Relaxed structures: P6/mmm AlB2(10-12) on P42/mnm SnO2(110)

5 cells of AlB2(10-12) on 4 of SnO2(110), with [4-2-2-3] along [1-10]; the film is strained by −1.1% and −4.8% in the plane and +2.6% along its normal. The learned potential PET-MAD placed the film on the substrate, for up to three pairs of terminations. DFT then relaxed up to 6 Å on each side of the interface, with the rest of the substrate held and the rest of the film rigid, and the same atoms of each slab alone.

The interface (40 Al, 80 B, 96 O and 48 Sn atoms), relaxed in r2SCAN+rVV10:
264
Lattice="0 6.7203 0 -12.8193 0 0 0 0 44.8" pbc="T T F"
O -9.616 0 6.596
O -6.411 0 6.596
O -3.206 0 6.596
O -0.001 0 6.596
O -11.217 2.111 7.769
O -8.012 2.111 7.769
O -4.807 2.111 7.769
O -1.602 2.111 7.769
O -11.218 4.6 7.767
O -8.013 4.6 7.767
O -4.808 4.6 7.767
O -1.603 4.6 7.767
Sn -11.217 6.716 7.762
Sn -8.012 6.716 7.762
Sn -4.808 6.716 7.762
Sn -1.603 6.716 7.762
Sn -9.616 3.356 8.032
Sn -6.411 3.356 8.032
Sn -3.206 3.356 8.032
Sn -0.001 3.356 8.032
O -12.818 6.716 9.209
O -9.613 6.716 9.209
O -6.408 6.716 9.209
O -3.203 6.716 9.209
O -9.615 3.359 10.025
O -6.41 3.359 10.025
O -3.205 3.359 10.025
O 0 3.359 10.025
O -11.217 1.313 11.303
O -8.012 1.313 11.303
O -4.807 1.313 11.303
O -1.602 1.313 11.303
Sn -11.217 3.358 11.345
Sn -8.012 3.358 11.345
Sn -4.808 3.358 11.345
Sn -1.603 3.358 11.345
O -11.217 5.403 11.304
O -8.012 5.403 11.304
O -4.807 5.403 11.304
O -1.603 5.403 11.304
Sn -9.615 6.718 11.256
Sn -6.41 6.718 11.256
Sn -3.205 6.718 11.256
Sn 0 6.718 11.256
O -9.614 3.36 12.602
O -6.41 3.36 12.602
O -3.205 3.36 12.602
O 0 3.36 12.602
O -9.614 0 13.35
O -6.41 0 13.35
O -3.205 0 13.35
O 0 0 13.35
Sn -11.217 0 14.656
Sn -8.012 0 14.656
Sn -4.807 0 14.656
Sn -1.602 0 14.656
O -11.217 2.054 14.656
O -8.012 2.054 14.656
O -4.807 2.054 14.656
O -1.602 2.054 14.656
Sn -9.614 3.36 14.656
Sn -6.41 3.36 14.656
Sn -3.205 3.36 14.656
Sn 0 3.36 14.656
O -11.217 4.666 14.656
O -8.012 4.666 14.656
O -4.807 4.666 14.656
O -1.602 4.666 14.656
O -9.614 0 15.962
O -6.41 0 15.962
O -3.205 0 15.962
O 0 0 15.962
O -9.614 3.36 16.71
O -6.41 3.36 16.71
O -3.205 3.36 16.71
O 0 3.36 16.71
Sn -9.614 0 18.016
Sn -6.41 0 18.016
Sn -3.205 0 18.016
Sn 0 0 18.016
O -11.217 1.306 18.016
O -8.012 1.306 18.016
O -4.807 1.306 18.016
O -1.602 1.306 18.016
Sn -11.217 3.36 18.016
Sn -8.012 3.36 18.016
Sn -4.807 3.36 18.016
Sn -1.602 3.36 18.016
O -11.217 5.414 18.016
O -8.012 5.414 18.016
O -4.807 5.414 18.016
O -1.602 5.414 18.016
O -9.614 3.36 19.322
O -6.41 3.36 19.322
O -3.205 3.36 19.322
O 0 3.36 19.322
O -9.614 0 20.07
O -6.41 0 20.07
O -3.205 0 20.07
O 0 0 20.07
O -4.824 2.058 21.299
Sn -3.216 3.341 21.302
Sn -12.799 3.363 21.336
Sn -9.616 3.367 21.331
Sn -6.397 3.361 21.333
Sn -11.236 6.718 21.346
Sn -7.988 0.007 21.379
Sn -4.804 0.012 21.41
O -11.206 2.055 21.411
O -8.019 2.066 21.428
O -11.215 4.659 21.37
O -7.999 4.66 21.449
O -4.801 4.675 21.408
O -1.603 4.65 21.439
O -1.569 2.063 21.451
Sn -1.602 6.714 21.474
O -9.64 6.629 22.651
O -6.402 0.062 22.759
O -3.251 0.141 22.779
O -12.741 6.712 22.767
O -3.303 3.204 23.312
O -9.665 3.347 23.414
O -6.343 3.299 23.405
O -12.71 3.394 23.474
O -1.665 5.364 24.297
Sn -1.665 3.367 24.429
Sn -8 3.313 24.533
O -8.148 1.304 24.608
Sn -9.565 6.631 24.637
Sn -11.182 3.126 24.723
Sn -4.761 3.511 24.661
O -4.847 5.469 24.691
O -1.481 1.411 24.802
O -7.985 5.329 24.756
Sn -6.463 0.03 24.905
O -11.139 1.155 24.914
Sn -0.065 6.59 24.93
Sn -3.144 6.713 24.921
O -10.827 5.15 25.205
O -4.721 1.6 25.308
O -3.043 3.658 25.869
O -6.661 3.063 26.096
O -9.281 3.285 26.259
O -11.904 3.511 26.694
Al -5.527 1.854 26.995
Al -10.409 4.596 26.959
Al -7.944 3.075 27.501
Al -2.624 3.955 27.569
Al -0.414 5.615 27.641
Al -2.877 0.114 27.698
B -9.567 6.151 28.138
Al -7.484 0.121 28.207
Al -12.642 2.764 28.184
B -12.156 0.718 28.318
B -1.898 2.083 28.296
B -4.523 3.381 28.301
B -7.006 4.804 28.425
B -3.532 2.08 28.589
B -8.638 4.819 28.644
B -11.23 6.083 28.552
B -0.952 0.786 28.684
B -6.102 3.447 28.707
Al -5.042 5.401 28.876
Al -10.251 1.363 28.953
B -6.843 1.986 29.336
B -4.255 0.705 29.439
B -9.378 3.406 29.417
B -11.946 4.72 29.43
B -1.671 6.11 29.546
B -11.005 3.4 29.905
B -5.858 0.728 29.953
B -8.405 2.107 29.974
B -0.716 4.807 29.997
B -3.263 6.166 30.026
Al -9.967 5.473 30.338
Al -2.271 1.541 30.424
Al -4.849 2.77 30.404
Al -12.55 0.119 30.461
Al -7.459 4.172 30.483
B -9.05 0.806 30.913
B -11.611 2.155 30.944
B -3.926 4.851 30.937
B -1.354 3.514 30.956
B -6.484 6.194 30.967
B -10.651 0.831 31.409
B -0.392 2.196 31.441
B -2.967 3.531 31.41
B -5.525 4.88 31.437
B -8.099 6.209 31.409
Al -4.563 0.184 31.824
Al -7.123 1.501 31.779
Al -9.685 2.865 31.805
Al -12.235 4.203 31.759
Al -1.997 5.541 31.799
B -1.058 0.881 32.337
B -3.624 2.216 32.323
B -6.185 3.554 32.309
B -8.757 4.907 32.329
B -11.311 6.248 32.32
B -2.67 0.895 32.793
B -5.234 2.239 32.793
B -7.798 3.583 32.793
B -10.362 4.927 32.793
B -0.106 6.271 32.793
Al -9.379 0.254 33.265
Al -11.943 1.599 33.265
Al -1.688 2.942 33.265
Al -4.252 4.287 33.265
Al -6.816 5.631 33.265
B -5.869 0.945 33.711
B -8.433 2.289 33.711
B -10.997 3.633 33.711
B -0.741 4.977 33.711
B -3.305 6.321 33.711
B -7.471 0.977 34.209
B -10.035 2.321 34.209
B -12.599 3.665 34.209
B -2.343 5.009 34.209
B -4.907 6.353 34.209
Al -1.402 0.325 34.694
Al -3.966 1.669 34.694
Al -6.53 3.013 34.694
Al -9.094 4.357 34.694
Al -11.658 5.701 34.694
B -10.674 1.004 35.078
B -0.419 2.349 35.078
B -2.983 3.693 35.078
B -5.547 5.037 35.078
B -8.11 6.381 35.078
B -12.283 1.025 35.536
B -2.027 2.369 35.536
B -4.591 3.713 35.536
B -7.155 5.057 35.536
B -9.719 6.401 35.536
Al -6.214 0.444 36.126
Al -8.778 1.788 36.126
Al -11.342 3.133 36.126
Al -1.087 4.477 36.126
Al -3.65 5.821 36.126
B -2.674 1.105 36.515
B -5.238 2.449 36.515
B -7.802 3.793 36.515
B -10.366 5.137 36.515
B -0.111 6.481 36.515
B -4.264 1.181 37.067
B -6.828 2.526 37.067
B -9.392 3.87 37.067
B -11.956 5.214 37.067
B -1.7 6.558 37.067
Al -11.091 0.527 37.619
Al -0.836 1.871 37.619
Al -3.4 3.216 37.619
Al -5.963 4.559 37.619
Al -8.527 5.904 37.619
B -7.512 1.187 37.962
B -10.076 2.531 37.962
B -12.64 3.875 37.962
B -2.384 5.219 37.962
B -4.948 6.563 37.962
B -9.156 1.167 38.245
B -11.72 2.511 38.245
B -1.465 3.856 38.245
B -4.029 5.199 38.245
B -6.593 6.544 38.245

The strained slab of P6/mmm AlB2(10-12) alone (40 Al and 80 B atoms), relaxed in r2SCAN+rVV10:
120
Lattice="0 6.7203 0 -12.8193 0 0 0 0 24" pbc="T T F"
Al -10.331 1.032 6.457
Al -0.076 2.375 6.454
Al -2.639 3.718 6.454
Al -5.204 5.064 6.457
Al -7.767 6.407 6.452
Al -5.596 1.141 6.932
Al -8.166 2.494 6.924
Al -10.723 3.835 6.923
Al -0.473 5.178 6.93
Al -3.033 6.527 6.917
B -12.267 0.426 6.965
B -2.008 1.776 6.978
B -4.575 3.114 6.964
B -7.138 4.461 6.971
B -9.7 5.807 6.974
B -0.967 0.632 7.572
B -3.531 1.978 7.573
B -6.097 3.317 7.567
B -8.658 4.667 7.574
B -11.224 6.007 7.57
B -4.147 0.792 8.685
B -6.712 2.136 8.684
B -9.275 3.48 8.685
B -11.84 4.823 8.684
B -1.584 6.168 8.684
B -5.769 0.807 9.117
B -8.333 2.151 9.115
B -10.897 3.495 9.115
B -0.642 4.839 9.117
B -3.205 6.183 9.114
Al -12.416 0.246 9.39
Al -2.16 1.591 9.392
Al -4.724 2.935 9.39
Al -7.288 4.279 9.391
Al -9.852 5.623 9.391
B -8.979 0.84 10.037
B -11.542 2.184 10.036
B -1.286 3.528 10.037
B -3.851 4.872 10.036
B -6.414 6.216 10.037
B -10.587 0.86 10.489
B -0.331 2.204 10.49
B -2.895 3.548 10.489
B -5.459 4.892 10.489
B -8.023 6.237 10.49
Al -4.482 0.202 10.859
Al -7.046 1.547 10.86
Al -9.609 2.89 10.859
Al -12.173 4.235 10.86
Al -1.918 5.579 10.86
B -0.992 0.899 11.423
B -3.556 2.244 11.423
B -6.12 3.588 11.423
B -8.684 4.932 11.423
B -11.248 6.276 11.423
B -2.606 0.915 11.87
B -5.17 2.259 11.87
B -7.733 3.603 11.87
B -10.297 4.947 11.87
B -0.042 6.291 11.87
Al -9.315 0.274 12.342
Al -11.879 1.619 12.342
Al -1.623 2.962 12.342
Al -4.187 4.307 12.342
Al -6.751 5.651 12.342
B -5.804 0.965 12.787
B -8.368 2.309 12.787
B -10.932 3.653 12.787
B -0.677 4.997 12.787
B -3.241 6.341 12.787
B -7.406 0.997 13.287
B -9.97 2.341 13.287
B -12.534 3.685 13.287
B -2.279 5.029 13.287
B -4.842 6.373 13.287
Al -1.338 0.345 13.771
Al -3.901 1.689 13.771
Al -6.465 3.033 13.771
Al -9.029 4.377 13.771
Al -11.593 5.721 13.771
B -10.61 1.024 14.155
B -0.354 2.369 14.155
B -2.918 3.713 14.155
B -5.482 5.057 14.155
B -8.046 6.401 14.155
B -12.218 1.045 14.613
B -1.963 2.389 14.613
B -4.527 3.733 14.613
B -7.09 5.077 14.613
B -9.654 6.421 14.613
Al -6.149 0.464 15.203
Al -8.713 1.808 15.203
Al -11.277 3.153 15.203
Al -1.022 4.497 15.203
Al -3.586 5.841 15.203
B -2.61 1.125 15.592
B -5.173 2.469 15.592
B -7.737 3.813 15.592
B -10.301 5.157 15.592
B -0.046 6.501 15.592
B -4.199 1.202 16.144
B -6.763 2.546 16.144
B -9.327 3.89 16.144
B -11.891 5.234 16.144
B -1.635 6.578 16.144
Al -11.027 0.547 16.696
Al -0.771 1.891 16.696
Al -3.335 3.236 16.696
Al -5.899 4.58 16.696
Al -8.463 5.924 16.696
B -7.447 1.207 17.039
B -10.011 2.551 17.039
B -12.575 3.895 17.039
B -2.32 5.239 17.039
B -4.883 6.583 17.039
B -9.092 1.187 17.322
B -11.656 2.531 17.322
B -1.4 3.876 17.322
B -3.964 5.22 17.322
B -6.528 6.564 17.322

The interface (40 Al, 80 B, 96 O and 48 Sn atoms), relaxed in r2SCAN+rVV10:
264
Lattice="0 6.7203 0 -12.8193 0 0 0 0 44.8" pbc="T T F"
O -9.616 0 6.605
O -6.411 0 6.605
O -3.206 0 6.605
O -0.001 0 6.605
O -11.217 2.111 7.778
O -8.012 2.111 7.778
O -4.807 2.111 7.778
O -1.602 2.111 7.778
O -11.218 4.6 7.775
O -8.013 4.6 7.775
O -4.808 4.6 7.775
O -1.603 4.6 7.775
Sn -11.217 6.716 7.77
Sn -8.012 6.716 7.77
Sn -4.808 6.716 7.77
Sn -1.603 6.716 7.77
Sn -9.616 3.356 8.041
Sn -6.411 3.356 8.041
Sn -3.206 3.356 8.041
Sn -0.001 3.356 8.041
O -12.818 6.716 9.218
O -9.613 6.716 9.218
O -6.408 6.716 9.218
O -3.203 6.716 9.218
O -9.615 3.359 10.034
O -6.41 3.359 10.034
O -3.205 3.359 10.034
O 0 3.359 10.034
O -11.217 1.313 11.311
O -8.012 1.313 11.311
O -4.807 1.313 11.311
O -1.602 1.313 11.311
O -11.217 5.403 11.312
O -8.012 5.403 11.312
O -4.807 5.403 11.312
O -1.603 5.403 11.312
Sn -9.615 6.718 11.264
Sn -6.41 6.718 11.264
Sn -3.205 6.718 11.264
Sn 0 6.718 11.264
Sn -11.217 3.358 11.353
Sn -8.012 3.358 11.353
Sn -4.808 3.358 11.353
Sn -1.603 3.358 11.353
O -9.614 3.36 12.61
O -6.41 3.36 12.61
O -3.205 3.36 12.61
O 0 3.36 12.61
O -9.614 0 13.358
O -6.41 0 13.358
O -3.205 0 13.358
O 0 0 13.358
Sn -11.217 0 14.664
Sn -8.012 0 14.664
Sn -4.807 0 14.664
Sn -1.602 0 14.664
O -11.217 2.054 14.664
O -8.012 2.054 14.664
O -4.807 2.054 14.664
O -1.602 2.054 14.664
Sn -9.614 3.36 14.664
Sn -6.41 3.36 14.664
Sn -3.205 3.36 14.664
Sn 0 3.36 14.664
O -11.217 4.666 14.664
O -8.012 4.666 14.664
O -4.807 4.666 14.664
O -1.602 4.666 14.664
O -9.614 0 15.97
O -6.41 0 15.97
O -3.205 0 15.97
O 0 0 15.97
O -9.614 3.36 16.718
O -6.41 3.36 16.718
O -3.205 3.36 16.718
O 0 3.36 16.718
Sn -9.614 0 18.024
Sn -6.41 0 18.024
Sn -3.205 0 18.024
Sn 0 0 18.024
O -11.217 1.306 18.024
O -8.012 1.306 18.024
O -4.807 1.306 18.024
O -1.602 1.306 18.024
Sn -11.217 3.36 18.024
Sn -8.012 3.36 18.024
Sn -4.807 3.36 18.024
Sn -1.602 3.36 18.024
O -11.217 5.414 18.024
O -8.012 5.414 18.024
O -4.807 5.414 18.024
O -1.602 5.414 18.024
O -9.614 3.36 19.33
O -6.41 3.36 19.33
O -3.205 3.36 19.33
O 0 3.36 19.33
O -9.614 0 20.078
O -6.41 0 20.078
O -3.205 0 20.078
O 0 0 20.078
Sn -12.805 3.361 21.327
Sn -6.401 3.365 21.337
Sn -3.215 3.363 21.344
O -4.802 4.66 21.349
O -11.214 2.047 21.375
O -8.003 2.055 21.446
O -4.804 2.052 21.402
O -1.613 2.066 21.45
Sn -9.622 3.355 21.351
O -11.209 4.669 21.357
O -8.018 4.654 21.407
O -1.606 4.654 21.435
Sn -8.039 6.713 21.371
Sn -4.782 6.716 21.357
Sn -1.601 -0.001 21.46
Sn -11.232 6.716 21.45
O -6.397 6.652 22.627
O -9.607 -0.001 22.779
O -3.249 6.668 22.759
O -0.008 6.718 22.79
O -12.74 3.41 23.353
O -9.656 3.376 23.401
O -6.335 3.439 23.386
O -3.269 3.439 23.45
Sn -7.984 3.351 24.528
Sn -1.552 3.402 24.474
O -1.692 1.401 24.585
Sn -6.395 6.682 24.599
O -7.892 1.329 24.725
O -4.864 1.306 24.659
Sn -4.802 3.344 24.729
Sn -11.241 3.402 24.733
O -11.255 1.375 24.835
O -11.285 5.42 24.826
O -7.929 5.375 24.787
O -1.682 5.378 24.785
Sn -9.611 0.028 24.903
Sn -3.214 0.036 24.912
Sn -0.068 0.058 24.97
O -4.822 5.396 25.033
O -9.513 3.327 25.924
O -0.162 3.304 25.968
O -6.415 3.367 25.989
O -3.492 2.964 26.55
B -3.82 1.595 27.176
B -6.534 2.713 27.222
B -0.979 0.369 27.349
B -9.293 3.647 27.253
B -2.741 0.35 27.503
Al -0.734 2.604 27.465
Al -9.516 0.033 27.672
B -5.384 1.65 27.814
B -11.342 5.705 27.781
B -7.949 3.05 28.036
B -10.555 4.33 28.039
B -0.171 5.671 27.976
Al -4.207 3.672 28.157
Al -11.984 0.845 28.461
Al -7.099 5.018 28.525
B -3.437 5.714 28.63
B -6.054 0.307 28.751
B -0.898 4.35 28.834
B -8.623 1.665 28.92
B -11.169 2.983 28.939
B -5.075 5.68 29.135
B -7.689 0.294 29.241
B -2.51 4.403 29.26
Al -3.988 1.058 29.372
B -10.207 1.669 29.405
B -12.766 3.049 29.447
Al -1.557 6.477 29.504
Al -6.599 2.349 29.61
Al -9.221 3.689 29.789
Al -11.784 5.022 29.797
B -3.198 3.067 30.179
B -0.622 1.719 30.313
B -5.715 4.422 30.261
B -8.311 5.758 30.312
B -10.855 0.379 30.376
B -2.254 1.716 30.676
B -4.788 3.092 30.742
B -12.492 0.397 30.782
B -7.32 4.457 30.791
B -9.909 5.77 30.813
Al -8.919 1.07 31.146
Al -1.288 3.778 31.081
Al -3.788 5.146 31.052
Al -6.34 6.48 31.113
Al -11.519 2.426 31.206
B -2.891 0.424 31.632
B -5.44 1.765 31.609
B -7.99 3.118 31.646
B -10.564 4.468 31.707
B -0.322 5.8 31.661
B -4.488 0.438 32.109
B -7.045 1.787 32.118
B -9.605 3.143 32.142
B -12.185 4.485 32.143
B -1.932 5.819 32.107
Al -0.976 1.15 32.599
Al -3.54 2.494 32.599
Al -6.104 3.838 32.599
Al -8.668 5.182 32.599
Al -11.231 6.526 32.599
B -7.686 0.507 33.064
B -10.25 1.851 33.064
B -12.814 3.195 33.064
B -2.559 4.539 33.064
B -5.122 5.883 33.064
B -9.299 0.528 33.547
B -11.863 1.872 33.547
B -1.607 3.216 33.547
B -4.171 4.56 33.547
B -6.735 5.904 33.547
Al -5.785 1.23 34.01
Al -8.349 2.574 34.01
Al -10.913 3.918 34.01
Al -0.657 5.262 34.01
Al -3.221 6.606 34.01
B -12.51 0.562 34.432
B -2.255 1.906 34.432
B -4.819 3.25 34.432
B -7.382 4.594 34.432
B -9.946 5.938 34.432
B -1.296 0.586 34.908
B -3.86 1.93 34.908
B -6.424 3.274 34.908
B -8.988 4.619 34.908
B -11.552 5.963 34.908
Al -10.611 1.291 35.418
Al -0.355 2.635 35.418
Al -2.919 3.979 35.418
Al -5.483 5.324 35.418
Al -8.047 6.668 35.418
B -4.49 0.662 35.864
B -7.054 2.006 35.864
B -9.618 3.35 35.864
B -12.182 4.694 35.864
B -1.926 6.038 35.864
B -6.086 0.72 36.381
B -8.65 2.064 36.381
B -11.214 3.408 36.381
B -0.958 4.752 36.381
B -3.522 6.096 36.381
Al -0.111 0.061 37.063
Al -2.675 1.406 37.063
Al -5.239 2.75 37.063
Al -7.803 4.094 37.063
Al -10.367 5.438 37.063
B -9.346 0.713 37.247
B -11.91 2.057 37.247
B -1.655 3.401 37.247
B -4.218 4.745 37.247
B -6.782 6.089 37.247
B -10.972 0.73 37.573
B -0.716 2.074 37.573
B -3.28 3.418 37.573
B -5.844 4.762 37.573
B -8.408 6.106 37.573
Al -4.823 0.045 38.287
Al -7.387 1.389 38.287
Al -9.95 2.733 38.287
Al -12.514 4.077 38.287
Al -2.259 5.421 38.287

The strained slab of P6/mmm AlB2(10-12) alone (40 Al and 80 B atoms), relaxed in r2SCAN+rVV10:
120
Lattice="0 6.7203 0 -12.8193 0 0 0 0 24" pbc="T T F"
B -1.097 0.377 6.633
B -3.66 1.721 6.633
B -6.224 3.065 6.632
B -8.788 4.409 6.633
B -11.352 5.753 6.633
B -2.731 0.388 6.974
Al -11.93 1.064 6.983
B -5.295 1.732 6.974
Al -1.675 2.408 6.983
B -7.858 3.076 6.974
Al -4.239 3.752 6.983
B -10.422 4.42 6.974
Al -6.802 5.096 6.983
B -0.167 5.764 6.974
Al -9.366 6.44 6.983
B -5.999 0.352 7.876
B -8.562 1.695 7.876
B -11.126 3.039 7.876
B -0.871 4.384 7.876
B -3.436 5.728 7.876
B -7.613 0.375 8.377
B -10.177 1.719 8.377
B -12.741 3.063 8.377
B -2.486 4.408 8.377
B -5.05 5.752 8.377
Al -4.046 1.061 8.707
Al -6.609 2.405 8.707
Al -9.173 3.749 8.707
Al -11.737 5.093 8.707
Al -1.482 6.437 8.707
B -10.835 0.419 9.341
B -0.58 1.763 9.341
B -3.143 3.107 9.341
B -5.707 4.451 9.341
B -8.271 5.795 9.341
B -12.442 0.438 9.828
B -2.187 1.782 9.828
B -4.75 3.126 9.828
B -7.314 4.47 9.827
B -9.878 5.814 9.828
Al -8.889 1.122 10.145
Al -11.453 2.466 10.145
Al -1.198 3.81 10.145
Al -3.761 5.154 10.145
Al -6.325 6.498 10.145
B -2.84 0.469 10.72
B -5.404 1.813 10.72
B -7.968 3.157 10.72
B -10.531 4.501 10.72
B -0.276 5.845 10.72
B -4.453 0.481 11.183
B -7.017 1.825 11.183
B -9.58 3.169 11.183
B -12.144 4.513 11.183
B -1.889 5.857 11.183
Al -0.941 1.186 11.652
Al -3.505 2.53 11.652
Al -6.069 3.874 11.652
Al -8.632 5.218 11.652
Al -11.196 6.562 11.652
B -7.651 0.543 12.117
B -10.215 1.887 12.117
B -12.779 3.231 12.117
B -2.523 4.575 12.117
B -5.087 5.919 12.117
B -9.264 0.564 12.6
B -11.827 1.908 12.6
B -1.572 3.252 12.6
B -4.136 4.596 12.6
B -6.7 5.94 12.6
Al -5.75 1.266 13.063
Al -8.314 2.61 13.063
Al -10.878 3.954 13.063
Al -0.622 5.298 13.063
Al -3.186 6.642 13.063
B -12.475 0.598 13.485
B -2.22 1.942 13.485
B -4.784 3.287 13.485
B -7.347 4.631 13.485
B -9.911 5.975 13.485
B -1.261 0.623 13.961
B -3.825 1.967 13.961
B -6.389 3.311 13.961
B -8.953 4.655 13.961
B -11.517 5.999 13.961
Al -10.576 1.327 14.471
Al -0.32 2.671 14.471
Al -2.884 4.016 14.471
Al -5.448 5.36 14.471
Al -8.012 6.704 14.471
B -4.455 0.698 14.917
B -7.019 2.042 14.917
B -9.583 3.386 14.917
B -12.146 4.73 14.917
B -1.891 6.074 14.917
B -6.051 0.756 15.434
B -8.615 2.1 15.434
B -11.179 3.444 15.434
B -0.923 4.788 15.434
B -3.487 6.132 15.434
Al -0.076 0.098 16.116
Al -2.64 1.442 16.116
Al -5.204 2.786 16.116
Al -7.768 4.13 16.116
Al -10.332 5.474 16.116
B -9.311 0.749 16.3
B -11.875 2.093 16.3
B -1.62 3.437 16.3
B -4.183 4.782 16.3
B -6.747 6.126 16.3
B -10.937 0.766 16.626
B -0.681 2.11 16.626
B -3.245 3.454 16.626
B -5.809 4.798 16.626
B -8.373 6.142 16.626
Al -4.788 0.081 17.34
Al -7.351 1.425 17.34
Al -9.915 2.769 17.34
Al -12.479 4.113 17.34
Al -2.224 5.457 17.34
